Relaxed point defects in ZnAl2Te4 (I-4)

Each is one defect in a periodic cell, named by the atoms that it adds and removes. Nearby atoms may have rearranged, and its site needn't be the most stable one. Unless it was free, the lattice is the bulk crystal's, which may come from another functional.

Zn in place of one Te atom (Al16Te31Zn9, charge -3, atomic moments summing to 0.4 μB), loosely relaxed in r2SCAN+rVV10:
56
Lattice="-11.9974 0 0 0 -11.9974 0 -5.9987 -5.9987 11.8325" pbc="T T T"
Zn -6.037 -6.018 0.011
Al -3.023 -3.013 0.02
Zn -11.717 -11.501 0.547
Al -9.413 -9.264 0.519
Te -4.426 -10.541 1.537
Te -10.455 -4.588 1.536
Te -1.62 -1.453 1.539
Te -1.565 -7.499 1.557
Te -7.603 -7.43 1.554
Te -4.381 -4.645 1.589
Te -7.576 -1.447 1.56
Zn -9.656 -11.296 2.079
Al -11.557 -9.444 2.111
Al -6.019 -8.956 2.908
Al -12.062 -3.016 2.906
Al -5.985 -3.038 2.95
Te -13.487 -10.515 4.219
Te -10.487 -13.428 4.347
Te -4.459 -13.39 4.344
Te -7.582 -10.554 4.347
Te -10.549 -7.462 4.251
Te -4.447 -7.436 4.377
Te -13.567 -4.596 4.371
Te -7.591 -4.59 4.35
Al -12.108 -11.939 5.843
Zn -9.085 -8.885 5.833
Zn -9.03 -15.008 5.943
Zn -3.011 -14.988 5.913
Al -6.014 -11.97 5.938
Zn -14.908 -9.072 5.857
Al -11.96 -6.063 5.886
Al -6.019 -6.01 5.925
Te -10.609 -10.429 7.42
Te -7.414 -13.572 7.504
Te -13.43 -13.539 7.483
Te -4.573 -10.392 7.484
Te -7.455 -7.561 7.491
Te -13.445 -7.549 7.498
Te -10.651 -4.434 7.511
Te -4.607 -4.43 7.484
Al -9.042 -11.984 8.837
Al -15.042 -12 8.922
Al -15.011 -5.982 8.945
Al -9.026 -5.967 8.907
Te -10.616 -13.566 10.215
Te -7.479 -10.397 10.227
Te -7.457 -16.445 10.306
Te -16.513 -13.599 10.326
Te -13.459 -10.373 10.288
Te -10.605 -7.581 10.286
Te -13.609 -16.309 10.377
Te -16.648 -7.422 10.407
Zn -12.063 -17.901 11.767
Al -9 -14.947 11.786
Zn -6.075 -12.069 11.766
Al -15.086 -8.963 11.813

Al in place of one Te atom (Al17Te31Zn8, charge +1), relaxed in r2SCAN+rVV10:
56
Lattice="-11.9974 0 0 0 -11.9974 0 -5.9987 -5.9987 11.8325" pbc="T T T"
Zn -11.956 -6.137 0.042
Al -8.835 -9.267 0.133
Al -2.964 -9.005 0.061
Te -7.589 -7.362 1.523
Te -7.615 -1.366 1.495
Te -4.437 -10.567 1.58
Te -10.418 -4.562 1.578
Te -4.454 -4.55 1.551
Te -1.653 -1.386 1.566
Te -1.39 -7.66 1.658
Al -9.716 -10.527 2.296
Al -5.96 -8.864 2.877
Al -12.003 -2.963 2.909
Al -6.051 -2.974 2.927
Al -11.836 -9.272 3.169
Te -4.491 -13.38 4.308
Te -10.474 -13.272 4.262
Te -7.653 -10.378 4.292
Te -7.603 -4.582 4.302
Te -13.603 -4.515 4.293
Te -13.675 -10.627 4.441
Te -4.403 -7.374 4.358
Te -10.483 -7.335 4.383
Zn -9.007 -14.946 5.824
Zn -3.022 -14.951 5.901
Al -6.077 -12.023 5.867
Al -6.008 -5.964 5.89
Al -12.064 -5.921 5.905
Al -12.059 -11.979 5.967
Zn -3.059 -8.993 5.972
Zn -9.091 -8.844 5.996
Te -10.605 -4.34 7.428
Te -13.415 -13.599 7.521
Te -7.439 -13.571 7.455
Te -4.671 -10.478 7.488
Te -10.598 -10.416 7.504
Te -13.407 -7.552 7.469
Te -7.386 -7.534 7.51
Te -4.615 -4.383 7.464
Al -14.968 -5.935 8.808
Al -9.029 -5.941 8.802
Al -15.066 -12.082 8.909
Al -8.99 -11.982 8.882
Te -13.325 -16.402 10.152
Te -7.437 -16.351 10.198
Te -13.485 -10.399 10.203
Te -16.494 -7.581 10.2
Te -10.541 -7.588 10.205
Te -10.515 -13.578 10.301
Te -7.397 -10.477 10.337
Te -16.484 -13.746 10.391
Zn -6.36 -6.345 11.44
Zn -11.958 -5.985 11.748
Zn -12.008 -11.956 11.761
Al -15.012 -9.023 11.828
Al -9.019 -9.021 11.807

Al in place of one Te atom (Al17Te31Zn8, charge +3), relaxed in r2SCAN+rVV10:
56
Lattice="-11.9974 0 0 0 -11.9974 0 -5.9987 -5.9987 11.8325" pbc="T T T"
Zn -5.947 -11.949 0.013
Al -3.087 -2.993 0.011
Al -2.955 -9.02 0.06
Zn -12.011 -6.035 0.06
Te -4.4 -10.586 1.619
Te -1.254 -7.765 1.621
Te -7.674 -7.374 1.571
Te -10.414 -4.566 1.597
Te -4.562 -4.464 1.605
Te -1.673 -1.372 1.581
Te -7.753 -1.265 1.551
Al -9.615 -11.408 2.87
Al -5.989 -8.942 2.863
Al -12.073 -3.014 2.873
Al -11.626 -9.396 3
Al -6.122 -2.904 3.041
Te -4.466 -13.367 4.345
Te -10.408 -7.448 4.325
Te -4.461 -7.364 4.266
Te -13.625 -4.572 4.273
Te -7.636 -4.585 4.342
Te -10.529 -13.443 4.442
Te -13.534 -10.624 4.353
Te -7.582 -10.447 4.433
Zn -3.013 -8.957 5.819
Al -12.05 -6.014 5.822
Al -6.028 -6 5.893
Zn -3.007 -2.991 5.892
Al -6.021 -12.054 5.957
Al -12.083 -11.948 6.041
Zn -8.934 -3.048 6
Zn -9.092 -8.879 6.054
Te -4.655 -10.346 7.401
Te -13.42 -7.58 7.425
Te -10.689 -4.403 7.422
Te -4.644 -4.385 7.439
Te -13.45 -13.577 7.543
Te -7.435 -13.559 7.546
Te -7.408 -7.543 7.541
Te -10.62 -10.404 7.56
Al -15.042 -5.986 8.732
Al -15.052 -11.902 8.791
Al -9.093 -5.968 8.812
Al -9.032 -11.982 8.938
Te -13.411 -16.497 10.199
Te -7.483 -16.376 10.176
Te -16.609 -13.543 10.178
Te -13.483 -10.344 10.245
Te -16.552 -7.604 10.17
Te -10.627 -7.573 10.249
Te -10.554 -13.577 10.368
Te -7.461 -10.429 10.358
Al -14.634 -14.625 11.395
Zn -6.409 -6.363 11.417
Zn -12.034 -11.914 11.806
Al -15.092 -8.996 11.818

Al in place of one Te atom (Al17Te31Zn8, charge -3), loosely relaxed in r2SCAN+rVV10:
56
Lattice="-11.9974 0 0 0 -11.9974 0 -5.9987 -5.9987 11.8325" pbc="T T T"
Zn -6.028 -6.012 0.024
Al -3.005 -2.987 0.037
Zn -11.538 -11.439 0.36
Al -9.396 -9.353 0.37
Te -4.44 -10.531 1.522
Te -7.626 -7.444 1.5
Te -10.438 -4.552 1.528
Te -7.595 -1.418 1.55
Te -1.569 -1.404 1.493
Te -1.536 -7.5 1.577
Te -4.366 -4.632 1.586
Al -9.845 -11.114 2.13
Al -11.604 -9.349 2.449
Al -6.042 -8.94 2.882
Al -12.06 -2.981 2.887
Al -5.988 -3.02 2.912
Te -4.455 -13.389 4.32
Te -13.542 -10.508 4.271
Te -10.516 -7.388 4.276
Te -7.585 -4.573 4.328
Te -10.479 -13.437 4.368
Te -7.568 -10.547 4.355
Te -4.46 -7.425 4.359
Te -13.563 -4.578 4.352
Zn -9.079 -8.889 5.833
Zn -3.004 -14.976 5.896
Al -5.99 -11.967 5.928
Al -12.093 -11.936 5.851
Zn -14.969 -9.048 5.882
Al -11.965 -6.011 5.898
Al -6.022 -5.994 5.905
Zn -9.015 -3.015 5.942
Te -10.594 -10.424 7.424
Te -7.402 -13.564 7.485
Te -13.422 -13.533 7.48
Te -4.587 -10.411 7.512
Te -13.419 -7.557 7.462
Te -7.447 -7.554 7.476
Te -10.614 -4.423 7.526
Te -4.591 -4.432 7.46
Al -9.021 -11.984 8.839
Al -15.025 -12.003 8.933
Al -14.983 -6.001 8.895
Al -9.006 -5.975 8.92
Te -10.584 -13.558 10.237
Te -7.475 -10.401 10.249
Te -7.433 -16.432 10.301
Te -13.549 -16.316 10.263
Te -16.524 -13.601 10.317
Te -13.433 -10.376 10.281
Te -10.595 -7.579 10.288
Te -16.622 -7.488 10.278
Zn -12.079 -17.89 11.746
Al -8.975 -14.954 11.8
Zn -6.044 -12.051 11.79
Al -15.069 -8.943 11.779

Al in place of one Te atom (Al17Te31Zn8, charge +2, atomic moments summing to 0.4 μB), relaxed in r2SCAN+rVV10:
56
Lattice="-11.9974 0 0 0 -11.9974 0 -5.9987 -5.9987 11.8325" pbc="T T T"
Al -2.965 -9.009 0.049
Zn -11.96 -6.081 0.034
Al -8.904 -9.199 0.159
Te -1.663 -1.371 1.548
Te -7.676 -1.292 1.495
Te -4.422 -10.575 1.581
Te -1.348 -7.677 1.631
Te -7.616 -7.39 1.575
Te -10.406 -4.545 1.58
Te -4.523 -4.506 1.563
Al -9.55 -10.937 2.422
Al -5.936 -8.879 2.888
Al -12.013 -2.947 2.871
Al -6.083 -2.918 2.97
Al -11.774 -9.271 3.082
Te -4.47 -13.363 4.317
Te -10.469 -13.249 4.254
Te -10.427 -7.384 4.34
Te -4.396 -7.357 4.345
Te -13.59 -4.514 4.255
Te -7.617 -4.548 4.321
Te -13.606 -10.618 4.389
Te -7.595 -10.393 4.354
Al -12.064 -5.963 5.843
Zn -3 -14.963 5.884
Zn -8.995 -14.93 5.869
Al -6.043 -12.04 5.91
Zn -3.032 -8.987 5.931
Al -6.01 -5.956 5.89
Al -12.057 -11.957 5.984
Zn -9.089 -8.867 6.021
Te -10.653 -4.363 7.396
Te -4.61 -4.368 7.449
Te -13.406 -13.599 7.517
Te -7.435 -13.568 7.492
Te -4.638 -10.46 7.482
Te -10.607 -10.406 7.527
Te -13.401 -7.553 7.451
Te -7.39 -7.53 7.508
Al -14.978 -5.935 8.783
Al -9.057 -5.944 8.786
Al -15.05 -12.071 8.91
Al -9.001 -11.979 8.9
Te -13.395 -16.39 10.214
Te -7.459 -16.354 10.174
Te -13.481 -10.393 10.221
Te -16.507 -7.582 10.172
Te -10.575 -7.579 10.201
Te -10.532 -13.575 10.318
Te -7.42 -10.451 10.34
Te -16.515 -13.726 10.391
Zn -6.381 -6.348 11.404
Zn -11.95 -5.959 11.749
Zn -12.04 -11.972 11.783
Al -15.04 -9.004 11.808
Al -9.055 -9.008 11.81

Al in place of one Te atom (Al17Te31Zn8, charge -2, atomic moments summing to 0.3 μB), relaxed in r2SCAN+rVV10:
56
Lattice="-11.9974 0 0 0 -11.9974 0 -5.9987 -5.9987 11.8325" pbc="T T T"
Al -2.925 -9.003 0.009
Zn -11.992 -6.076 0
Al -3.011 -3.026 0.009
Zn -11.715 -12.011 0.23
Al -9.009 -9.19 0.186
Te -4.432 -10.546 1.548
Te -7.563 -7.37 1.529
Te -7.635 -1.377 1.524
Te -1.64 -1.449 1.543
Te -1.537 -7.48 1.619
Te -4.404 -4.595 1.583
Te -10.421 -4.544 1.551
Al -10.26 -10.751 1.69
Al -11.809 -9.179 2.893
Al -6.024 -8.947 2.912
Al -12.046 -2.984 2.92
Al -6.029 -2.977 2.893
Te -10.485 -13.369 4.318
Te -4.478 -13.375 4.307
Te -7.629 -10.536 4.292
Te -7.592 -4.549 4.326
Te -13.617 -10.54 4.37
Te -4.454 -7.414 4.374
Te -10.476 -7.339 4.355
Te -13.57 -4.565 4.372
Zn -9.04 -14.964 5.894
Zn -3.043 -14.958 5.894
Al -12.064 -11.959 5.896
Al -6.045 -11.956 5.879
Zn -9.038 -8.916 5.877
Al -11.992 -5.969 5.949
Al -6.024 -5.969 5.905
Zn -3.018 -9.005 5.953
Te -13.43 -13.551 7.482
Te -7.403 -13.572 7.465
Te -10.582 -10.425 7.457
Te -4.624 -10.441 7.497
Te -13.412 -7.552 7.493
Te -7.421 -7.547 7.481
Te -10.579 -4.397 7.517
Te -4.6 -4.417 7.479
Al -8.992 -11.999 8.847
Al -15.033 -12.01 8.912
Al -14.995 -5.99 8.894
Al -8.975 -5.959 8.915
Te -13.403 -16.365 10.183
Te -13.419 -10.397 10.249
Te -16.585 -7.634 10.17
Te -16.493 -13.633 10.328
Te -10.522 -13.586 10.269
Te -7.437 -10.439 10.278
Te -10.561 -7.594 10.257
Te -7.372 -16.487 10.35
Zn -12.02 -17.954 11.759
Zn -11.973 -11.991 11.81
Al -15.025 -8.977 11.779

Al in place of one Zn atom (Al33Te64Zn15, charge +1), relaxed in r2SCAN+rVV10:
112
Lattice="0 -11.9974 -11.8325 -11.9974 0 -11.8325 11.9974 0 -11.8325" pbc="T T T"
Te -1.577 -10.602 -31.139
Zn 3.001 -9.004 -29.575
Te -4.601 -10.423 -28.001
Te 1.401 -10.416 -27.999
Te -1.401 -7.579 -28.01
Al 2.998 -6.007 -26.628
Te -7.419 -10.413 -25.24
Te -1.431 -10.41 -25.235
Te 4.566 -10.403 -25.242
Te -4.566 -7.587 -25.238
Te 1.433 -7.591 -25.233
Te -1.422 -4.417 -25.244
Zn 5.984 -11.989 -23.671
Al -2.997 -8.998 -23.668
Al 3 -9.002 -23.66
Zn -0.008 -6.018 -23.666
Zn 5.999 -6.001 -23.664
Al 8.974 -8.978 -23.623
Al 3.025 -3.021 -23.624
Te -10.418 -10.566 -22.098
Te -4.406 -10.572 -22.099
Te 1.594 -10.574 -22.093
Te 7.585 -10.577 -22.085
Te -7.604 -7.429 -22.09
Te -1.602 -7.424 -22.087
Te 4.405 -7.424 -22.091
Te -4.396 -4.565 -22.092
Te 1.589 -4.585 -22.091
Te -1.582 -1.43 -22.099
Al -5.993 -8.999 -20.716
Al 0.001 -8.999 -20.717
Al 5.991 -8.995 -20.698
Al 11.955 -8.983 -20.672
Al 0.04 -3.014 -20.674
Al 6.003 -3.001 -20.699
Te -7.563 -10.581 -19.32
Te -1.572 -10.589 -19.33
Te 4.424 -10.595 -19.318
Te -10.43 -7.419 -19.319
Te -4.431 -7.404 -19.326
Te 1.568 -7.406 -19.327
Te 7.569 -7.41 -19.319
Te -7.566 -4.595 -19.327
Te -1.566 -4.581 -19.32
Te 4.43 -4.59 -19.319
Te -4.433 -1.419 -19.319
Te 1.577 -1.399 -19.306
Zn -2.998 -8.996 -17.766
Zn 3.002 -8.988 -17.76
Zn 8.996 -3.011 -17.759
Al 6.002 -11.991 -17.748
Zn 8.988 -8.998 -17.744
Al -5.999 -5.998 -17.749
Al 0.009 -6.001 -17.747
Al 5.999 -6 -17.747
Al 11.99 -5.997 -17.746
Zn -3.001 -2.998 -17.742
Zn 3.009 -3.004 -17.743
Al 0.001 -0.001 -17.725
Al 5.996 -0.007 -17.749
Te -4.588 -10.419 -16.177
Te 1.389 -10.411 -16.189
Te -7.4 -7.573 -16.177
Te -1.416 -7.569 -16.181
Te 4.593 -7.574 -16.176
Te -10.584 -4.427 -16.179
Te -4.602 -4.422 -16.172
Te 1.396 -4.415 -16.175
Te 7.401 -4.422 -16.176
Te -7.414 -1.574 -16.177
Te -1.406 -1.58 -16.169
Te 4.596 -1.574 -16.171
Al 3.011 -11.957 -14.835
Al -3 -5.99 -14.795
Al 3.001 -5.991 -14.807
Al 8.995 -6.004 -14.807
Al -3 0.001 -14.792
Al 2.998 0 -14.793
Al 8.984 -0.038 -14.838
Te -1.439 -10.42 -13.398
Te -4.559 -7.598 -13.406
Te 1.425 -7.583 -13.412
Te -7.436 -4.403 -13.406
Te -1.432 -4.41 -13.4
Te 4.567 -4.413 -13.403
Te -10.559 -1.581 -13.399
Te -4.564 -1.597 -13.409
Te 1.432 -1.589 -13.404
Te 7.421 -1.585 -13.408
Al 3.019 -8.976 -11.871
Al 8.979 -3.023 -11.873
Zn 0.007 -5.986 -11.834
Zn 6 -6.001 -11.839
Al -2.999 -2.997 -11.827
Al 2.998 -2.999 -11.835
Zn -5.985 -0.011 -11.839
Zn 0 -0.002 -11.835
Te -1.594 -7.411 -10.255
Te -4.409 -4.571 -10.26
Te 1.597 -4.571 -10.258
Te -7.591 -1.417 -10.25
Te -1.597 -1.422 -10.258
Te 4.403 -1.422 -10.264
Al -0.002 -2.998 -8.884
Al 5.991 -2.998 -8.883
Te -1.566 -4.594 -7.494
Te -4.425 -1.406 -7.486
Te 1.573 -1.411 -7.496
Zn 2.999 -3.003 -5.932
Al 0 0 -5.939
Te -1.392 -1.584 -4.359
Al 0.001 -0.001 -0.003

One Zn vacancy (Al32Te64Zn15, charge -2), relaxed in r2SCAN+rVV10:
111
Lattice="0 -11.9974 -11.8325 -11.9974 0 -11.8325 11.9974 0 -11.8325" pbc="T T T"
Te -1.528 -10.558 -31.188
Zn -2.972 -9.017 -29.611
Te -4.586 -10.424 -28.028
Te 1.402 -10.422 -28.031
Te -1.414 -7.564 -28.018
Al 2.998 -11.99 -26.646
Al -2.996 -5.994 -26.616
Te -7.441 -10.396 -25.234
Te -1.44 -10.415 -25.237
Te 4.56 -10.418 -25.231
Te -4.571 -7.592 -25.24
Te 1.428 -7.577 -25.236
Te -1.461 -4.398 -25.222
Zn -6.036 -11.99 -23.673
Al -3.007 -9 -23.661
Al 2.998 -8.988 -23.671
Zn -5.998 -6 -23.658
Zn -0.001 -5.963 -23.667
Al -9.026 -9.052 -23.594
Al -2.971 -2.945 -23.595
Te -10.488 -10.606 -22.19
Te -1.511 -1.391 -22.188
Te -4.413 -10.574 -22.096
Te 1.59 -10.564 -22.096
Te 7.608 -10.552 -22.118
Te -7.584 -7.421 -22.095
Te -1.591 -7.43 -22.098
Te 4.404 -7.418 -22.099
Te -4.414 -4.576 -22.097
Te 1.601 -4.563 -22.107
Al -0.079 -2.989 -20.795
Al -6.009 -8.998 -20.713
Al -0.005 -8.998 -20.701
Al 6.009 -9.004 -20.74
Al -5.988 -2.999 -20.713
Te 1.528 -1.44 -19.354
Te -7.587 -10.598 -19.347
Te -1.565 -10.588 -19.304
Te 4.448 -10.582 -19.323
Te -10.437 -7.386 -19.317
Te -4.435 -7.424 -19.307
Te 1.567 -7.419 -19.306
Te 7.563 -7.416 -19.323
Te -7.561 -4.573 -19.306
Te -1.56 -4.612 -19.319
Te 4.437 -4.581 -19.323
Te -4.411 -1.399 -19.346
Al -6.008 -11.98 -17.76
Zn -9.002 -8.99 -17.784
Al 5.999 -5.998 -17.754
Zn -2.993 -3.008 -17.784
Zn 2.973 -2.982 -17.778
Al -5.99 -0.018 -17.76
Al -0.001 0 -17.785
Zn -3.006 -9.005 -17.72
Zn 2.987 -9.03 -17.739
Al -11.981 -5.984 -17.733
Al -5.998 -5.999 -17.745
Al -0.015 -6.012 -17.734
Zn -8.993 -2.993 -17.72
Te 1.431 -10.454 -16.152
Te -4.608 -10.434 -16.174
Te -7.42 -7.567 -16.184
Te 4.587 -7.568 -16.186
Te -4.579 -4.428 -16.186
Te 1.412 -4.432 -16.184
Te 7.409 -4.427 -16.184
Te -7.392 -1.562 -16.173
Te -1.403 -1.574 -16.197
Te 4.584 -1.573 -16.195
Te -1.39 -7.601 -16.148
Te -10.61 -4.392 -16.145
Al -9.001 -5.981 -14.796
Al -2.996 -6.013 -14.797
Al 2.996 -6.002 -14.783
Al -2.999 -0.006 -14.813
Al -2.977 -11.925 -14.712
Al -9.022 -0.071 -14.712
Te -4.56 -7.585 -13.401
Te 1.462 -7.6 -13.391
Te -7.435 -4.411 -13.4
Te -1.427 -4.419 -13.402
Te 4.572 -4.407 -13.406
Te -4.561 -1.579 -13.4
Te 1.442 -1.584 -13.406
Te 7.441 -1.602 -13.403
Te -1.37 -10.515 -13.305
Te -10.628 -1.482 -13.304
Al -2.929 -9.04 -11.91
Zn -5.997 -5.999 -11.862
Al -9.068 -2.956 -11.91
Zn 0 -6.037 -11.835
Al -2.999 -3.008 -11.839
Al 3.009 -2.998 -11.829
Zn 0.001 -0.001 -11.837
Zn 6.035 -0.009 -11.842
Te -1.603 -7.433 -10.273
Te -4.404 -4.578 -10.266
Te 1.589 -4.566 -10.268
Te -7.612 -1.442 -10.282
Te -1.592 -1.432 -10.262
Te 4.411 -1.423 -10.263
Al 0.079 -9.007 -8.963
Al -6.009 -2.991 -8.908
Al 0.005 -2.998 -8.868
Te -1.567 -4.579 -7.474
Te -4.447 -1.416 -7.49
Te 1.566 -1.409 -7.471
Zn -2.987 -2.968 -5.905
Al 0.001 0 -5.883
Te -1.433 -1.541 -4.32

Zn in place of one Al atom (Al31Te64Zn17, charge -1), relaxed in r2SCAN+rVV10:
112
Lattice="0 -11.9974 -11.8325 -11.9974 0 -11.8325 11.9974 0 -11.8325" pbc="T T T"
Te -1.577 -10.597 -31.161
Al -5.988 -11.99 -29.58
Zn -2.975 -9.031 -29.615
Zn 2.968 -9.025 -29.55
Al 0.008 -6.011 -29.578
Te -4.592 -10.424 -28.005
Te 1.393 -10.41 -27.997
Te -1.41 -7.575 -28.013
Al 2.983 -11.956 -26.661
Al 2.996 -6.002 -26.624
Te -7.435 -10.404 -25.228
Te -1.446 -10.418 -25.25
Te 4.575 -10.414 -25.228
Te -4.566 -7.585 -25.236
Te 1.427 -7.59 -25.234
Te -1.441 -4.42 -25.236
Zn 6 -11.993 -23.666
Al -2.999 -9.01 -23.674
Al 3.004 -8.999 -23.672
Al 9.001 -8.995 -23.65
Zn 0.003 -6.001 -23.668
Al -2.989 -2.997 -23.655
Al 2.997 -3.003 -23.652
Zn -0.001 -0.002 -23.646
Te -10.417 -10.557 -22.081
Te -4.416 -10.565 -22.095
Te 1.583 -10.566 -22.104
Te 7.593 -10.577 -22.091
Te -7.595 -7.423 -22.091
Te -1.603 -7.428 -22.098
Te 4.401 -7.425 -22.089
Te -4.411 -4.57 -22.095
Te 1.588 -4.582 -22.1
Te -1.591 -1.435 -22.079
Al -6.006 -8.998 -20.703
Al -0.002 -8.993 -20.715
Al 6.003 -8.996 -20.712
Al 11.955 -9.009 -20.676
Al -5.998 -2.997 -20.702
Al 0.035 -2.988 -20.681
Te -7.568 -10.583 -19.314
Te -1.566 -10.584 -19.319
Te 4.433 -10.588 -19.323
Te -10.43 -7.416 -19.319
Te -4.434 -7.405 -19.321
Te 1.562 -7.41 -19.313
Te 7.563 -7.412 -19.312
Te -7.566 -4.594 -19.32
Te -1.566 -4.585 -19.321
Te 4.435 -4.588 -19.313
Te -4.43 -1.417 -19.314
Te 1.572 -1.406 -19.329
Zn -3.003 -8.994 -17.751
Zn 3.004 -8.998 -17.752
Al 5.999 -5.998 -17.756
Zn 2.973 -2.969 -17.784
Zn 8.99 -3 -17.753
Al -6 -5.999 -17.74
Al -0.009 -5.988 -17.746
Zn -8.998 -3.007 -17.75
Zn -2.97 -2.978 -17.719
Zn -0.001 -0.002 -17.746
Al 5.986 -0.007 -17.746
Te -4.597 -10.423 -16.179
Te 1.404 -10.422 -16.175
Te -7.409 -7.566 -16.181
Te -1.409 -7.572 -16.174
Te 4.596 -7.57 -16.177
Te -10.596 -4.424 -16.17
Te -4.596 -4.429 -16.178
Te 1.403 -4.419 -16.18
Te 7.395 -4.422 -16.173
Te -7.408 -1.568 -16.183
Te -1.401 -1.585 -16.168
Te 4.584 -1.571 -16.175
Al -3.005 -11.994 -14.791
Al 3.001 -11.995 -14.792
Al -3.002 -5.994 -14.792
Al 2.996 -5.992 -14.808
Al 8.996 -6.003 -14.807
Al -2.991 -0.041 -14.828
Te -1.436 -10.416 -13.392
Te -4.561 -7.59 -13.399
Te 1.44 -7.58 -13.404
Te -7.435 -4.411 -13.399
Te -1.43 -4.411 -13.4
Te 4.564 -4.413 -13.402
Te -10.56 -1.583 -13.394
Te -4.577 -1.588 -13.395
Te 1.444 -1.582 -13.415
Te 7.435 -1.592 -13.398
Zn -0.002 -0.001 -11.858
Al 2.987 -9 -11.821
Zn -5.999 -6.001 -11.833
Zn -0.005 -6.001 -11.836
Zn 5.997 -6.001 -11.835
Al -3.004 -2.998 -11.837
Al 2.996 -2.989 -11.84
Zn -6.003 -0.007 -11.833
Te -1.594 -7.412 -10.262
Te -4.408 -4.568 -10.259
Te 1.595 -4.568 -10.267
Te -7.601 -1.417 -10.255
Te -1.59 -1.425 -10.266
Te 4.408 -1.429 -10.259
Al -6.008 -2.997 -8.88
Al -0.002 -3.001 -8.882
Te -1.562 -4.588 -7.479
Te -4.435 -1.409 -7.489
Te 1.566 -1.414 -7.485
Al -0.001 0 -5.914
Te -1.412 -1.571 -4.345
